Relaxed structures: P3121 Te(10-10) on P63/mmc Al5C3N(0001)

3 cells of Te(10-10) on 8 of Al5C3N(0001), with [0001] along [1-100]; the film is strained by −0.8% and −3.3% in the plane and +3.5% along its normal. The learned potential PET-MAD placed the film on the substrate, for up to three pairs of terminations. DFT then relaxed up to 6 Å on each side of the interface, with the rest of the substrate held and the rest of the film rigid, and the same atoms of each slab alone.

The interface (Al80C48N16Te54), relaxed in r2SCAN+rVV10:
198
Lattice="0 5.7543 0 -13.289 0 0 0 0 57.6" pbc="T T F"
N -11.626 2.874 6.872
N -8.303 2.874 6.872
N -4.981 2.874 6.872
N -1.659 2.874 6.872
N -13.287 5.751 6.872
N -9.965 5.751 6.872
N -6.642 5.751 6.872
N -3.32 5.751 6.872
Al -11.627 0.956 7.011
Al -8.304 0.956 7.011
Al -4.982 0.956 7.011
Al -1.66 0.956 7.011
Al -13.288 3.833 7.011
Al -9.965 3.833 7.011
Al -6.643 3.833 7.011
Al -3.321 3.833 7.011
Al -11.627 2.873 8.902
Al -8.304 2.873 8.902
Al -4.982 2.873 8.902
Al -1.66 2.873 8.902
Al -13.288 5.75 8.902
Al -9.965 5.75 8.902
Al -6.643 5.75 8.902
Al -3.321 5.75 8.902
C -11.626 0.955 9.222
C -8.303 0.955 9.222
C -4.981 0.955 9.222
C -1.659 0.955 9.222
C -13.287 3.832 9.222
C -9.965 3.832 9.222
C -6.642 3.832 9.222
C -3.32 3.832 9.222
Al -11.628 0.959 11.134
Al -8.305 0.959 11.134
Al -4.983 0.959 11.134
Al -1.661 0.959 11.134
Al -9.966 3.836 11.134
Al -6.644 3.836 11.134
Al -3.322 3.836 11.134
Al 0 3.836 11.134
C -9.967 0 12.124
C -6.645 0 12.124
C -3.322 0 12.124
C 0 0 12.124
C -11.628 2.877 12.124
C -8.306 2.877 12.124
C -4.983 2.877 12.124
C -1.661 2.877 12.124
Al -9.967 1.918 13.116
Al -6.645 1.918 13.116
Al -3.322 1.918 13.116
Al 0 1.918 13.116
Al -11.628 4.795 13.116
Al -8.306 4.795 13.116
Al -4.983 4.795 13.116
Al -1.661 4.795 13.116
C -9.967 1.918 15.031
C -6.645 1.918 15.031
C -3.322 1.918 15.031
C 0 1.918 15.031
C -11.628 4.795 15.031
C -8.306 4.795 15.031
C -4.983 4.795 15.031
C -1.661 4.795 15.031
Al -9.967 0 15.323
Al -6.645 0 15.323
Al -3.322 0 15.323
Al 0 0 15.323
Al -11.628 2.877 15.323
Al -8.306 2.877 15.323
Al -4.983 2.877 15.323
Al -1.661 2.877 15.323
N -9.967 0 17.314
N -6.645 0 17.314
N -3.322 0 17.314
N 0 0 17.314
Al -9.967 1.918 17.314
Al -6.645 1.918 17.314
Al -3.322 1.918 17.314
Al 0 1.918 17.314
N -11.628 2.877 17.314
N -8.306 2.877 17.314
N -4.983 2.877 17.314
N -1.661 2.877 17.314
Al -11.628 4.795 17.314
Al -8.306 4.795 17.314
Al -4.983 4.795 17.314
Al -1.661 4.795 17.314
Al -9.967 0 19.304
Al -6.645 0 19.304
Al -3.322 0 19.304
Al 0 0 19.304
Al -11.628 2.877 19.304
Al -8.306 2.877 19.304
Al -4.983 2.877 19.304
Al -1.661 2.877 19.304
C -9.967 1.918 19.596
C -6.645 1.918 19.596
C -3.322 1.918 19.596
C 0 1.918 19.596
C -11.628 4.795 19.596
C -8.306 4.795 19.596
C -4.983 4.795 19.596
C -1.661 4.795 19.596
Al -13.286 1.92 21.514
Al -9.969 1.918 21.518
Al -6.649 1.923 21.513
Al -3.321 1.915 21.508
Al -11.626 4.796 21.514
Al -8.305 4.794 21.515
Al -4.991 4.791 21.509
Al -1.664 4.793 21.509
C -11.629 2.878 22.514
C -8.307 2.88 22.514
C -4.991 2.881 22.495
C -1.661 2.877 22.5
C -6.648 5.75 22.503
C -9.969 5.752 22.511
C -3.322 5.752 22.491
C 0 5.753 22.504
Al -11.627 0.95 23.519
Al -8.302 0.955 23.514
Al -4.988 0.963 23.487
Al -1.66 0.952 23.492
Al -9.97 3.839 23.518
Al -6.645 3.837 23.521
Al -3.332 3.833 23.491
Al -0.004 3.845 23.507
C -8.294 0.95 25.442
C -4.976 0.961 25.405
C -1.668 0.96 25.423
C -3.326 3.837 25.421
C -0.007 3.834 25.447
C -11.628 0.951 25.455
C -9.969 3.822 25.461
C -6.641 3.824 25.469
Al -9.951 0.005 25.739
Al -6.627 0.009 25.711
Al -3.333 0 25.653
Al -0.003 0.005 25.732
Al -11.64 2.863 25.696
Al -8.305 2.856 25.721
Al -4.968 2.861 25.697
Al -1.674 2.871 25.657
Te -1.328 5.121 28.381
Te -10.453 5.006 28.486
Te -6.24 5.05 28.536
Te -4.324 3.094 29.298
Te -8.667 3.022 29.465
Te -13.059 3.058 29.532
Te -1.676 1.21 30.486
Te -10.483 1.128 30.582
Te -6.035 1.221 30.561
Te -12.735 4.952 32.472
Te -8.273 4.968 32.453
Te -3.864 4.953 32.479
Te -10.936 3.013 33.52
Te -6.506 3.013 33.52
Te -2.077 3.013 33.52
Te -12.725 1.089 34.58
Te -8.295 1.089 34.58
Te -3.866 1.089 34.58
Te -10.522 4.935 36.467
Te -6.093 4.935 36.467
Te -1.663 4.935 36.467
Te -13.151 3.013 37.523
Te -8.721 3.013 37.523
Te -4.292 3.013 37.523
Te -10.51 1.089 38.583
Te -6.08 1.089 38.583
Te -1.651 1.089 38.583
Te -12.737 4.935 40.47
Te -8.308 4.935 40.47
Te -3.878 4.935 40.47
Te -10.936 3.013 41.526
Te -6.506 3.013 41.526
Te -2.077 3.013 41.526
Te -12.725 1.089 42.587
Te -8.295 1.089 42.587
Te -3.866 1.089 42.587
Te -10.522 4.935 44.474
Te -6.093 4.935 44.474
Te -1.663 4.935 44.474
Te -13.151 3.013 45.53
Te -8.721 3.013 45.53
Te -4.292 3.013 45.53
Te -10.495 1.055 46.585
Te -6.066 1.055 46.585
Te -1.636 1.055 46.585
Te -12.692 4.74 48.575
Te -8.262 4.74 48.575
Te -3.832 4.74 48.575
Te -10.905 2.81 49.715
Te -6.475 2.81 49.715
Te -2.045 2.81 49.715
Te -12.634 0.846 50.678
Te -8.204 0.846 50.678
Te -3.774 0.846 50.678

The strained slab of P3121 Te(10-10) alone (Te54), relaxed in r2SCAN+rVV10:
54
Lattice="0 5.7543 0 -13.289 0 0 0 0 35.84" pbc="T T F"
Te -10.45 5.058 6.819
Te -6.021 5.058 6.819
Te -1.591 5.058 6.819
Te -13.143 3.09 7.806
Te -8.713 3.09 7.806
Te -4.284 3.09 7.806
Te -10.504 1.167 8.887
Te -6.074 1.167 8.887
Te -1.644 1.167 8.887
Te -12.728 4.886 10.868
Te -8.299 4.886 10.868
Te -3.869 4.886 10.868
Te -10.953 2.928 11.918
Te -6.524 2.928 11.918
Te -2.094 2.928 11.918
Te -12.742 1.004 12.977
Te -8.312 1.004 12.977
Te -3.883 1.004 12.977
Te -10.54 4.85 14.865
Te -6.11 4.85 14.865
Te -1.68 4.85 14.865
Te -13.168 2.928 15.921
Te -8.739 2.928 15.921
Te -4.309 2.928 15.921
Te -10.527 1.004 16.981
Te -6.098 1.004 16.981
Te -1.668 1.004 16.981
Te -12.755 4.85 18.868
Te -8.325 4.85 18.868
Te -3.895 4.85 18.868
Te -10.953 2.928 19.924
Te -6.524 2.928 19.924
Te -2.094 2.928 19.924
Te -12.742 1.004 20.984
Te -8.312 1.004 20.984
Te -3.883 1.004 20.984
Te -10.54 4.85 22.872
Te -6.11 4.85 22.872
Te -1.68 4.85 22.872
Te -13.168 2.928 23.928
Te -8.739 2.928 23.928
Te -4.309 2.928 23.928
Te -10.512 0.97 24.982
Te -6.083 0.97 24.982
Te -1.653 0.97 24.982
Te -12.709 4.655 26.973
Te -8.279 4.655 26.973
Te -3.85 4.655 26.973
Te -10.922 2.725 28.113
Te -6.492 2.725 28.113
Te -2.062 2.725 28.113
Te -12.651 0.761 29.076
Te -8.221 0.761 29.076
Te -3.792 0.761 29.076

The interface (Al80C48N16Te54), relaxed in r2SCAN+rVV10:
198
Lattice="0 5.7543 0 -13.289 0 0 0 0 57.6" pbc="T T F"
Al -11.629 2.876 6.767
Al -8.306 2.876 6.767
Al -4.984 2.876 6.767
Al -1.662 2.876 6.767
Al -9.967 5.753 6.767
Al -6.645 5.753 6.767
Al -3.323 5.753 6.767
Al -0.001 5.753 6.767
C -9.967 1.917 7.01
C -6.645 1.917 7.01
C -3.323 1.917 7.01
C 0 1.917 7.01
C -11.628 4.794 7.01
C -8.306 4.794 7.01
C -4.984 4.794 7.01
C -1.662 4.794 7.01
Al -13.286 1.916 8.952
Al -9.963 1.916 8.952
Al -6.641 1.916 8.952
Al -3.319 1.916 8.952
Al -11.624 4.793 8.952
Al -8.302 4.793 8.952
Al -4.98 4.793 8.952
Al -1.658 4.793 8.952
C -11.627 2.875 9.958
C -8.305 2.875 9.958
C -4.983 2.875 9.958
C -1.66 2.875 9.958
C -9.966 5.753 9.958
C -6.644 5.753 9.958
C -3.321 5.753 9.958
C 0.001 5.753 9.958
Al -11.627 0.958 10.943
Al -8.305 0.958 10.943
Al -4.983 0.958 10.943
Al -1.661 0.958 10.943
Al -9.966 3.835 10.943
Al -6.644 3.835 10.943
Al -3.322 3.835 10.943
Al 0 3.835 10.943
C -11.628 0.959 12.857
C -8.306 0.959 12.857
C -4.983 0.959 12.857
C -1.661 0.959 12.857
C -9.967 3.836 12.857
C -6.645 3.836 12.857
C -3.322 3.836 12.857
C 0 3.836 12.857
Al -9.967 0 13.149
Al -6.645 0 13.149
Al -3.322 0 13.149
Al 0 0 13.149
Al -11.628 2.877 13.149
Al -8.306 2.877 13.149
Al -4.983 2.877 13.149
Al -1.661 2.877 13.149
N -9.967 0 15.139
N -6.645 0 15.139
N -3.322 0 15.139
N 0 0 15.139
Al -11.628 0.959 15.139
Al -8.306 0.959 15.139
Al -4.983 0.959 15.139
Al -1.661 0.959 15.139
N -11.628 2.877 15.139
N -8.306 2.877 15.139
N -4.983 2.877 15.139
N -1.661 2.877 15.139
Al -9.967 3.836 15.139
Al -6.645 3.836 15.139
Al -3.322 3.836 15.139
Al 0 3.836 15.139
Al -9.967 0 17.129
Al -6.645 0 17.129
Al -3.322 0 17.129
Al 0 0 17.129
Al -11.628 2.877 17.129
Al -8.306 2.877 17.129
Al -4.983 2.877 17.129
Al -1.661 2.877 17.129
C -11.628 0.959 17.421
C -8.306 0.959 17.421
C -4.983 0.959 17.421
C -1.661 0.959 17.421
C -9.967 3.836 17.421
C -6.645 3.836 17.421
C -3.322 3.836 17.421
C 0 3.836 17.421
Al -11.628 0.959 19.337
Al -8.306 0.959 19.337
Al -4.983 0.959 19.337
Al -1.661 0.959 19.337
Al -9.967 3.836 19.337
Al -6.645 3.836 19.337
Al -3.322 3.836 19.337
Al 0 3.836 19.337
C -9.967 0 20.328
C -6.645 0 20.328
C -3.322 0 20.328
C 0 0 20.328
C -11.628 2.877 20.328
C -8.306 2.877 20.328
C -4.983 2.877 20.328
C -1.661 2.877 20.328
Al -13.287 1.915 21.327
Al -9.969 1.919 21.325
Al -6.646 1.923 21.321
Al -3.32 1.92 21.322
Al -11.629 4.793 21.328
Al -8.309 4.796 21.324
Al -4.982 4.799 21.322
Al -1.657 4.795 21.326
C -9.967 1.92 23.238
C -6.645 1.928 23.234
C -3.322 1.922 23.234
C 0.001 1.912 23.239
C -11.628 4.791 23.241
C -8.307 4.8 23.239
C -4.983 4.804 23.237
C -1.659 4.794 23.239
Al -6.647 0.011 23.538
Al -3.315 0.003 23.544
Al -8.31 2.88 23.549
Al -4.981 2.883 23.543
Al -9.974 0.003 23.554
Al -11.629 2.874 23.558
Al -1.656 2.877 23.552
Al -13.286 5.748 23.56
Al -6.64 1.935 25.438
Al -3.325 1.927 25.43
Al -0.004 1.911 25.449
Al -8.31 4.801 25.434
Al -4.987 4.802 25.43
Al -9.964 1.918 25.457
Al -11.622 4.785 25.481
Al -1.66 4.787 25.472
N -9.962 0.005 25.566
N -6.645 0.019 25.561
N -3.328 0.01 25.567
N -11.63 2.862 25.574
N -8.304 2.882 25.575
N -4.979 2.888 25.564
N -1.662 2.869 25.565
N 0 5.75 25.579
Te -7.047 4.823 28.566
Te -2.697 4.913 28.605
Te -11.63 4.918 28.656
Te -9.793 1.103 29.542
Te -5.389 1.112 29.569
Te -0.935 1.13 29.583
Te -11.587 2.991 30.679
Te -7.21 3 30.675
Te -2.752 3.028 30.671
Te -9.415 5.003 32.577
Te -4.997 5.003 32.578
Te -0.556 4.996 32.567
Te -12.064 1.191 33.625
Te -7.634 1.191 33.625
Te -3.204 1.191 33.625
Te -9.423 3.115 34.685
Te -4.993 3.115 34.685
Te -0.563 3.115 34.685
Te -11.65 5.023 36.572
Te -7.22 5.023 36.572
Te -2.791 5.023 36.572
Te -9.849 1.191 37.628
Te -5.419 1.191 37.628
Te -0.989 1.191 37.628
Te -11.637 3.115 38.688
Te -7.208 3.115 38.688
Te -2.778 3.115 38.688
Te -9.435 5.023 40.575
Te -5.005 5.023 40.575
Te -0.576 5.023 40.575
Te -12.064 1.191 41.631
Te -7.634 1.191 41.631
Te -3.204 1.191 41.631
Te -9.423 3.115 42.691
Te -4.993 3.115 42.691
Te -0.563 3.115 42.691
Te -11.65 5.023 44.579
Te -7.22 5.023 44.579
Te -2.791 5.023 44.579
Te -9.849 1.191 45.635
Te -5.419 1.191 45.635
Te -0.989 1.191 45.635
Te -11.623 3.149 46.69
Te -7.193 3.149 46.69
Te -2.763 3.149 46.69
Te -9.389 5.218 48.68
Te -4.96 5.218 48.68
Te -0.53 5.218 48.68
Te -12.032 1.394 49.82
Te -7.602 1.394 49.82
Te -3.173 1.394 49.82
Te -9.332 3.358 50.783
Te -4.902 3.358 50.783
Te -0.472 3.358 50.783
